Relaxed structures from a DFT study of the fcc Ir(111) / L12 Al3Sc(111) junction

They can include metastable forms and reference structures, such as a clean host or a free molecule. Learned potentials proposed many of the starting structures, and made any amorphous part.

The stack (45 Al, 65 Ir and 15 Sc atoms), relaxed in r2SCAN under constraints:
125
Lattice="9.9065 0 0 -4.9532 8.5793 0 0 0 34" pbc="T T F"
Ir 5.715 0.22 6.5
Ir 3.048 0.88 6.5
Ir 0.381 1.54 6.5
Ir 7.62 2.2 6.5
Ir 4.953 2.86 6.5
Ir 2.286 3.52 6.5
Ir -0.381 4.18 6.5
Ir 6.858 4.84 6.5
Ir 4.191 5.5 6.5
Ir 1.524 6.159 6.5
Ir -1.143 6.819 6.5
Ir -3.81 7.479 6.5
Ir 3.429 8.139 6.5
Ir 1.524 0.44 8.708
Ir 8.763 1.1 8.708
Ir 6.096 1.76 8.708
Ir 3.429 2.42 8.708
Ir 0.762 3.08 8.708
Ir -1.905 3.74 8.708
Ir 5.334 4.4 8.708
Ir 2.667 5.06 8.708
Ir 0 5.72 8.708
Ir -2.667 6.379 8.708
Ir 4.572 7.039 8.708
Ir 1.905 7.699 8.708
Ir -0.762 8.359 8.708
Ir -0.003 0.008 10.889
Ir 7.239 0.663 10.896
Ir 4.575 1.308 10.892
Ir 1.912 1.977 10.889
Ir -0.755 2.648 10.893
Ir 6.476 3.299 10.892
Ir 3.812 3.958 10.895
Ir 1.147 4.619 10.895
Ir -1.528 5.279 10.896
Ir 5.704 5.941 10.893
Ir 3.046 6.604 10.896
Ir 0.377 7.256 10.896
Ir -2.294 7.914 10.889
Ir 5.72 0.205 13.114
Ir 3.037 0.852 13.093
Ir 0.411 1.545 13.092
Ir 7.645 2.218 13.095
Ir 4.955 2.83 13.094
Ir 2.31 3.496 13.098
Ir -0.37 4.192 13.113
Ir 6.831 4.852 13.095
Ir 4.175 5.503 13.113
Ir 1.524 6.16 13.082
Ir -1.177 6.811 13.099
Ir -3.828 7.504 13.093
Ir 3.439 8.172 13.099
Ir 8.803 1.212 15.333
Ir 6.162 1.733 15.281
Ir 3.507 2.331 15.336
Ir 0.816 3.112 15.322
Ir -1.912 3.81 15.284
Ir 5.278 4.357 15.283
Ir 2.654 5.05 15.343
Ir -0.004 5.74 15.34
Ir -2.784 6.359 15.336
Ir 4.52 7.071 15.322
Ir 1.923 7.695 15.345
Ir -0.764 8.299 15.323
Ir 1.524 0.442 15.428
Al 3.153 0.574 17.413
Al 0.596 1.798 17.413
Al 0.702 4.617 17.411
Al 3.263 6.239 17.411
Al -4.142 7.557 17.415
Al 0.592 7.646 17.414
Sc 7.996 0.39 17.614
Al 5.545 1.971 17.607
Al -1.81 3.185 17.622
Sc 3.179 3.451 17.612
Al 5.775 4.793 17.61
Sc -1.661 6.094 17.615
Al -0.13 0.448 19.883
Sc 4.805 0.435 19.909
Al 2.342 1.884 19.884
Al 7.279 1.877 19.946
Sc -0.108 3.307 19.911
Al 4.828 3.332 19.944
Al -2.594 4.728 19.945
Al 2.341 4.76 19.935
Al -0.112 6.168 19.936
Sc 4.812 6.195 19.908
Al -2.604 7.604 19.884
Al 2.333 7.591 19.938
Sc 1.521 0.452 22.256
Al 6.468 0.453 22.313
Al -0.956 1.881 22.301
Al 3.996 1.882 22.301
Al 1.525 3.311 22.298
Sc 6.474 3.312 22.288
Al -0.954 4.736 22.313
Al 4 4.746 22.312
Al -3.432 6.173 22.3
Sc 1.521 6.172 22.28
Al -0.959 7.6 22.298
Al 3.996 7.605 22.298
Al 3.172 0.452 24.677
Sc 8.125 0.452 24.677
Al 0.696 1.882 24.677
Al 5.649 1.882 24.677
Al -1.781 3.312 24.677
Sc 3.172 3.312 24.677
Al 0.696 4.742 24.677
Al 5.649 4.742 24.677
Sc -1.781 6.172 24.677
Al 3.172 6.172 24.677
Al -4.258 7.602 24.677
Al 0.696 7.602 24.677
Al -0.13 0.452 27.046
Sc 4.823 0.452 27.046
Al 2.347 1.882 27.046
Al 7.3 1.882 27.046
Sc -0.13 3.312 27.046
Al 4.823 3.312 27.046
Al -2.607 4.742 27.046
Al 2.347 4.742 27.046
Al -0.13 6.172 27.046
Sc 4.823 6.172 27.046
Al -2.607 7.602 27.046
Al 2.347 7.602 27.046

The stack (45 Al, 65 Ir and 15 Sc atoms), relaxed in r2SCAN under constraints:
125
Lattice="9.9065 0 0 -4.9532 8.5793 0 0 0 34" pbc="T T F"
Ir 5.715 0.22 6.5
Ir 3.048 0.88 6.5
Ir 0.381 1.54 6.5
Ir 7.62 2.2 6.5
Ir 4.953 2.86 6.5
Ir 2.286 3.52 6.5
Ir -0.381 4.18 6.5
Ir 6.858 4.84 6.5
Ir 4.191 5.5 6.5
Ir 1.524 6.159 6.5
Ir -1.143 6.819 6.5
Ir -3.81 7.479 6.5
Ir 3.429 8.139 6.5
Ir 1.524 0.44 8.708
Ir 8.763 1.1 8.708
Ir 6.096 1.76 8.708
Ir 3.429 2.42 8.708
Ir 0.762 3.08 8.708
Ir -1.905 3.74 8.708
Ir 5.334 4.4 8.708
Ir 2.667 5.06 8.708
Ir 0 5.72 8.708
Ir -2.667 6.379 8.708
Ir 4.572 7.039 8.708
Ir 1.905 7.699 8.708
Ir -0.762 8.359 8.708
Ir 7.24 0.66 10.885
Ir 4.572 1.327 10.887
Ir 1.908 1.979 10.896
Ir -0.757 2.637 10.888
Ir 6.482 3.307 10.893
Ir 3.81 3.964 10.896
Ir 1.139 4.618 10.896
Ir -1.53 5.279 10.901
Ir 5.715 5.944 10.901
Ir 3.042 6.595 10.888
Ir 0.372 7.261 10.892
Ir -2.283 7.917 10.901
Ir 4.956 8.572 10.893
Ir 5.726 0.23 13.089
Ir 3.088 0.893 13.093
Ir 0.385 1.512 13.099
Ir 7.626 2.185 13.09
Ir 4.978 2.877 13.099
Ir 2.287 3.521 13.1
Ir -0.391 4.142 13.093
Ir 6.846 4.85 13.113
Ir 4.164 5.528 13.093
Ir 1.498 6.174 13.098
Ir -1.143 6.806 13.112
Ir -3.794 7.487 13.113
Ir 3.415 8.142 13.091
Ir 1.622 0.443 15.327
Ir 8.782 1.058 15.342
Ir 6.126 1.79 15.344
Ir 3.476 2.463 15.293
Ir 0.771 3.023 15.289
Ir -1.932 3.717 15.311
Ir 5.288 4.48 15.332
Ir 2.611 5.083 15.288
Ir -0.047 5.639 15.324
Ir 4.572 7.073 15.312
Ir -0.73 8.35 15.308
Ir 1.865 7.707 15.352
Ir -2.664 6.379 15.452
Al 5.526 0.563 17.391
Al 8.071 2.196 17.396
Al -1.726 5.005 17.429
Al 5.612 6.242 17.428
Al 3.231 7.749 17.398
Al -1.929 7.831 17.433
Sc 0.537 0.712 17.622
Al 3.017 2.011 17.623
Sc 5.597 3.364 17.62
Al 0.685 3.608 17.637
Al 3.226 4.833 17.611
Sc 0.782 6.408 17.62
Sc 3.97 0.61 19.91
Al 8.891 0.638 19.94
Al 6.441 2.045 19.935
Al 1.468 2.078 19.95
Sc -1.02 3.498 19.914
Al 3.952 3.473 19.949
Al 1.501 4.927 19.95
Al 6.437 4.923 19.893
Al -0.994 6.358 19.893
Sc 3.973 6.372 19.908
Al -3.478 7.784 19.894
Al 1.495 7.796 19.939
Al 2.306 0.632 22.305
Sc 7.259 0.633 22.285
Al -0.172 2.069 22.317
Al 4.78 2.06 22.314
Sc 2.306 3.493 22.291
Al 7.254 3.494 22.301
Al -0.171 4.924 22.307
Al 4.784 4.924 22.305
Sc -2.647 6.353 22.262
Al 2.312 6.353 22.315
Al -0.168 7.78 22.301
Al 4.785 7.785 22.3
Sc 0.655 0.633 24.68
Al 5.608 0.633 24.68
Al 3.132 2.063 24.68
Al 8.085 2.063 24.68
Al 0.655 3.493 24.68
Sc 5.608 3.493 24.68
Al -1.822 4.923 24.68
Al 3.132 4.923 24.68
Sc 0.655 6.353 24.68
Al 5.608 6.353 24.68
Al -1.822 7.783 24.68
Al 3.132 7.783 24.68
Sc 3.957 0.633 27.049
Al 8.91 0.633 27.049
Al 1.481 2.063 27.049
Al 6.434 2.063 27.049
Sc -0.996 3.493 27.049
Al 3.957 3.493 27.049
Al 1.48 4.923 27.049
Al 6.434 4.923 27.049
Al -0.996 6.353 27.049
Sc 3.957 6.353 27.049
Al -3.473 7.783 27.049
Al 1.48 7.783 27.049

The stack (45 Al, 64 Ir and 15 Sc atoms), relaxed in r2SCAN under constraints:
124
Lattice="9.9065 0 0 -4.9532 8.5793 0 0 0 34" pbc="T T F"
Ir 5.715 0.22 6.5
Ir 3.048 0.88 6.5
Ir 0.381 1.54 6.5
Ir 7.62 2.2 6.5
Ir 4.953 2.86 6.5
Ir 2.286 3.52 6.5
Ir -0.381 4.18 6.5
Ir 6.858 4.84 6.5
Ir 4.191 5.5 6.5
Ir 1.524 6.159 6.5
Ir -1.143 6.819 6.5
Ir -3.81 7.479 6.5
Ir 3.429 8.139 6.5
Ir 1.524 0.44 8.708
Ir 8.763 1.1 8.708
Ir 6.096 1.76 8.708
Ir 3.429 2.42 8.708
Ir 0.762 3.08 8.708
Ir -1.905 3.74 8.708
Ir 5.334 4.4 8.708
Ir 2.667 5.06 8.708
Ir 0 5.72 8.708
Ir -2.667 6.379 8.708
Ir 4.572 7.039 8.708
Ir 1.905 7.699 8.708
Ir -0.762 8.359 8.708
Ir 7.264 0.675 10.896
Ir 4.572 1.32 10.865
Ir 1.894 1.962 10.891
Ir -0.775 2.648 10.902
Ir 6.467 3.319 10.891
Ir 3.787 3.975 10.895
Ir 1.144 4.606 10.903
Ir -1.512 5.288 10.903
Ir 5.695 5.938 10.897
Ir 3.057 6.619 10.897
Ir 0.403 7.258 10.891
Ir -2.287 7.891 10.895
Ir -4.94 8.563 10.898
Ir 5.721 0.251 13.013
Ir 3.072 0.859 13.014
Ir 4.924 2.849 13.014
Ir 0.368 1.531 13.065
Ir 7.579 2.251 13.122
Ir 2.264 3.457 13.126
Ir -0.38 4.181 13.144
Ir 6.856 4.855 13.064
Ir 4.134 5.48 13.111
Ir 1.54 6.153 13.065
Ir -1.078 6.83 13.126
Ir -3.763 7.44 13.113
Ir 3.44 8.2 13.111
Ir 0.513 0.059 15.345
Ir 5.507 5.482 15.343
Ir 2.745 7.021 15.346
Ir 0.544 2.847 15.39
Ir -2.005 4.054 15.393
Ir 0.316 5.659 15.391
Ir 2.927 1.382 15.537
Ir 5.439 2.725 15.538
Ir 0.397 8.459 15.539
Ir 7.885 1.189 15.568
Ir 3.032 4.269 15.57
Ir -2.158 7.103 15.573
Al -0.327 1.375 17.392
Al 7.097 2.727 17.449
Al 2.097 2.814 17.449
Al 4.679 4.183 17.431
Al -2.844 5.543 17.395
Al 2.025 5.641 17.396
Al -0.429 7.021 17.449
Sc 4.572 7.047 17.39
Al 2.037 8.386 17.435
Al -2.907 8.573 17.434
Sc 4.572 1.328 17.614
Sc -0.381 4.187 17.601
Sc 1.271 1.338 19.883
Al 6.238 1.317 19.913
Al -1.211 2.734 19.878
Al 3.746 2.777 19.911
Al 1.289 4.196 19.879
Sc 6.228 4.179 19.882
Al -1.227 5.63 19.878
Al 3.751 5.626 19.852
Al -3.697 7.047 19.853
Sc 1.256 7.045 19.883
Al -1.226 8.467 19.912
Al 3.75 8.467 19.851
Sc 7.88 1.324 22.244
Sc 2.92 4.194 22.244
Sc -2.039 7.042 22.244
Al 2.919 1.328 22.269
Al 0.446 2.755 22.266
Al 5.398 2.758 22.269
Al -2.036 4.185 22.265
Al 0.443 5.62 22.266
Al 5.392 5.622 22.254
Al 2.927 7.048 22.254
Al -4.512 8.47 22.254
Al 0.443 8.474 22.27
Al -0.382 1.327 24.639
Sc 4.571 1.327 24.639
Al 2.095 2.757 24.639
Al 7.048 2.757 24.639
Sc -0.382 4.187 24.639
Al 4.571 4.187 24.639
Al -2.859 5.617 24.639
Al 2.095 5.617 24.639
Al -0.382 7.046 24.639
Sc 4.571 7.046 24.639
Al -2.859 8.476 24.639
Al 2.095 8.476 24.639
Sc 1.269 1.327 27.008
Al 6.222 1.327 27.008
Al -1.208 2.757 27.008
Al 3.746 2.757 27.008
Al 1.269 4.187 27.008
Sc 6.222 4.187 27.008
Al -1.207 5.617 27.008
Al 3.746 5.617 27.008
Al -3.684 7.046 27.008
Sc 1.269 7.046 27.008
Al -1.208 8.476 27.008
Al 3.746 8.476 27.008

One of the parted halves (65 Ir atoms), relaxed in r2SCAN with the first 26 atoms held:
65
Lattice="9.9065 0 0 -4.9532 8.5793 0 0 0 34" pbc="T T F"
Ir 5.715 0.22 6.5
Ir 3.048 0.88 6.5
Ir 0.381 1.54 6.5
Ir 7.62 2.2 6.5
Ir 4.953 2.86 6.5
Ir 2.286 3.52 6.5
Ir -0.381 4.18 6.5
Ir 6.858 4.84 6.5
Ir 4.191 5.5 6.5
Ir 1.524 6.159 6.5
Ir -1.143 6.819 6.5
Ir -3.81 7.479 6.5
Ir 3.429 8.139 6.5
Ir 1.524 0.44 8.708
Ir 8.763 1.1 8.708
Ir 6.096 1.76 8.708
Ir 3.429 2.42 8.708
Ir 0.762 3.08 8.708
Ir -1.905 3.74 8.708
Ir 5.334 4.4 8.708
Ir 2.667 5.06 8.708
Ir 0 5.72 8.708
Ir -2.667 6.379 8.708
Ir 4.572 7.039 8.708
Ir 1.905 7.699 8.708
Ir -0.762 8.359 8.708
Ir 0 0 10.905
Ir 7.24 0.66 10.905
Ir 4.573 1.32 10.905
Ir 1.906 1.98 10.905
Ir -0.762 2.64 10.905
Ir 6.478 3.301 10.905
Ir 3.81 3.96 10.905
Ir 1.143 4.62 10.905
Ir -1.524 5.28 10.905
Ir 5.715 5.94 10.905
Ir 3.049 6.6 10.905
Ir 0.381 7.26 10.905
Ir -2.286 7.92 10.905
Ir 5.716 0.221 13.112
Ir 3.05 0.88 13.112
Ir 0.383 1.541 13.112
Ir 7.622 2.2 13.113
Ir 4.954 2.86 13.112
Ir 2.287 3.52 13.113
Ir -0.38 4.18 13.112
Ir 6.86 4.841 13.112
Ir 4.192 5.5 13.113
Ir 1.525 6.16 13.112
Ir -1.142 6.82 13.112
Ir -3.81 7.48 13.113
Ir 3.43 8.139 13.113
Ir 1.526 0.44 15.268
Ir 8.766 1.099 15.268
Ir 6.099 1.76 15.267
Ir 3.432 2.419 15.268
Ir 0.764 3.079 15.268
Ir -1.904 3.74 15.268
Ir 5.337 4.399 15.268
Ir 2.67 5.059 15.268
Ir 0.002 5.719 15.268
Ir -2.664 6.38 15.268
Ir 4.574 7.039 15.268
Ir 1.907 7.699 15.268
Ir -0.759 8.359 15.267

One of the parted halves (45 Al and 15 Sc atoms), relaxed in r2SCAN with the first 24 atoms held:
60
Lattice="9.9065 0 0 -4.9532 8.5793 0 0 0 34" pbc="T T F"
Al 3.172 0.452 24.677
Sc 8.125 0.452 24.677
Al 0.696 1.882 24.677
Al 5.649 1.882 24.677
Al -1.781 3.312 24.677
Sc 3.172 3.312 24.677
Al 0.696 4.742 24.677
Al 5.649 4.742 24.677
Sc -1.781 6.172 24.677
Al 3.172 6.172 24.677
Al -4.258 7.602 24.677
Al 0.696 7.602 24.677
Al -0.13 0.452 27.046
Sc 4.823 0.452 27.046
Al 2.347 1.882 27.046
Al 7.3 1.882 27.046
Sc -0.13 3.312 27.046
Al 4.823 3.312 27.046
Al -2.607 4.742 27.046
Al 2.347 4.742 27.046
Al -0.13 6.172 27.046
Sc 4.823 6.172 27.046
Al -2.607 7.602 27.046
Al 2.347 7.602 27.046
Al 3.151 0.452 17.428
Al 0.711 1.862 17.431
Al 5.664 1.903 17.431
Al -1.803 3.312 17.428
Al 5.664 4.721 17.432
Al 0.711 4.763 17.431
Al 3.15 6.172 17.427
Al -4.242 7.622 17.432
Al 0.711 7.581 17.432
Sc 8.129 0.452 17.596
Sc 3.176 3.312 17.596
Sc -1.778 6.172 17.596
Al -0.107 0.452 19.89
Al 2.336 1.863 19.889
Al 7.289 1.901 19.888
Al 4.846 3.312 19.89
Al -2.617 4.723 19.888
Al 2.336 4.761 19.888
Al -0.107 6.172 19.89
Al -2.617 7.621 19.888
Al 2.336 7.583 19.889
Sc 4.823 0.452 19.955
Sc -0.13 3.312 19.955
Sc 4.823 6.172 19.955
Sc 1.522 0.452 22.284
Al 6.48 0.452 22.3
Al -0.957 1.878 22.3
Al 3.996 1.886 22.301
Al 1.527 3.312 22.3
Sc 6.475 3.312 22.284
Al -0.958 4.746 22.3
Al 3.996 4.738 22.301
Al -3.427 6.172 22.3
Sc 1.522 6.172 22.284
Al -0.958 7.598 22.3
Al 3.996 7.606 22.3
